Relaxed point defects in Te3Mg4As2Zn4Se2 (R3m)

Each is one defect in a periodic cell, named by the atoms that it adds and removes. Nearby atoms may have rearranged, and its site needn't be the most stable one. Unless it was free, the lattice is the bulk crystal's, which may come from another functional.

One Te vacancy (As14Mg28Se14Te20Zn28), relaxed in r2SCAN+rVV10:
104
Lattice="8.1831 7.0868 0 -18.4121 -3.5434 0 -4.0916 -2.3623 23.4484" pbc="T T T"
Te -0.024 0.014 0.018
Te -4.1 0.068 0.049
Te -2.052 3.574 0.02
Mg -12.276 -2.348 1.644
Mg -16.347 -2.349 1.719
Mg -10.229 1.199 1.737
Mg -6.166 1.207 1.737
Mg -0.033 4.709 1.723
Mg 4.1 4.739 1.739
Mg -2.012 1.272 1.752
Te -14.308 -1.168 3.439
Te -10.242 -1.159 3.447
Te -6.146 -1.171 3.443
Te -4.107 2.396 3.445
Te 6.138 5.931 3.448
Te -8.176 2.388 3.453
Te 0.032 2.376 3.494
Mg -16.341 -2.34 5.207
Mg -12.273 -2.344 5.181
Mg -10.235 1.195 5.194
Mg -6.128 1.191 5.194
Mg -2.047 1.205 5.193
Mg 4.091 4.738 5.189
Mg 0.001 4.753 5.193
As -18.407 -3.53 6.782
As -12.272 0.014 6.787
As -8.175 0.015 6.786
As -4.084 0.017 6.784
As -6.127 3.561 6.789
As -2.041 3.56 6.783
As 2.058 3.563 6.793
Zn -14.313 -1.165 7.614
Zn -10.223 -1.165 7.6
Zn -6.127 -1.163 7.607
Zn -8.175 2.381 7.598
Zn -4.083 2.379 7.606
Zn 0.009 2.381 7.595
Zn 6.145 5.919 7.602
Zn -18.406 -3.531 9.397
Zn -12.269 0.011 9.409
Zn -8.173 0.011 9.409
Zn -4.083 0.015 9.409
Zn -6.128 3.559 9.409
Zn -2.038 3.554 9.406
Zn 2.059 3.557 9.411
Se -14.31 -1.169 10.181
Se -10.22 -1.171 10.166
Se -6.126 -1.167 10.174
Se -8.175 2.376 10.161
Se -4.083 2.376 10.174
Se 0.009 2.375 10.162
Se 6.145 5.918 10.168
Se -18.395 -3.554 13.239
Se -8.158 0.023 13.219
Se -14.302 -3.542 13.323
Se -12.246 -0.026 13.311
Se -4.052 -0.022 13.342
Se 2.049 3.529 13.346
Se -2.016 3.517 13.374
Zn -16.366 -2.384 14.044
Zn -10.198 1.174 14.021
Zn -6.116 1.17 14.041
Zn -12.243 -2.388 14.103
Zn -8.168 -2.316 14.077
Zn -2.001 1.152 14.074
Zn 4.108 4.684 14.079
Zn -18.398 -3.566 15.789
Zn -8.163 -0.032 15.794
Zn -14.317 -3.553 15.892
Zn -12.246 -0.029 15.872
Zn -4.017 -0.037 15.908
Zn 1.999 3.494 15.935
Zn -1.981 3.498 15.97
As -6.098 1.14 16.643
As -16.388 -2.411 16.716
As -12.252 -2.385 16.703
As -8.164 -2.329 16.666
As -10.201 1.179 16.662
As 4.094 4.667 16.676
As -1.976 1.131 16.764
Mg -8.107 2.278 18.127
Mg -20.486 -4.81 18.188
Mg -6.196 -1.215 18.25
Mg -14.303 -1.194 18.269
Mg -10.138 -1.247 18.266
Mg -4.122 2.364 18.258
Mg 0.069 1.423 18.835
Te -14.389 -3.532 20
Te -12.223 0.024 19.988
Te -4.07 -0.022 19.972
Te -8.21 0.08 20.018
Te -2.027 3.454 19.997
Te 1.991 3.511 19.994
Mg -17.034 -4.269 21.21
Mg -20.536 -4.723 21.748
Mg -10.221 -1.204 21.726
Mg -14.339 -1.134 21.714
Mg -6.159 -1.118 21.75
Mg -4.152 2.378 21.732
Mg -0.023 2.481 21.836
Te -10.229 1.257 23.339
Te -16.398 -2.357 23.39
Te -12.29 -2.333 23.445
Te -2.046 1.191 23.416
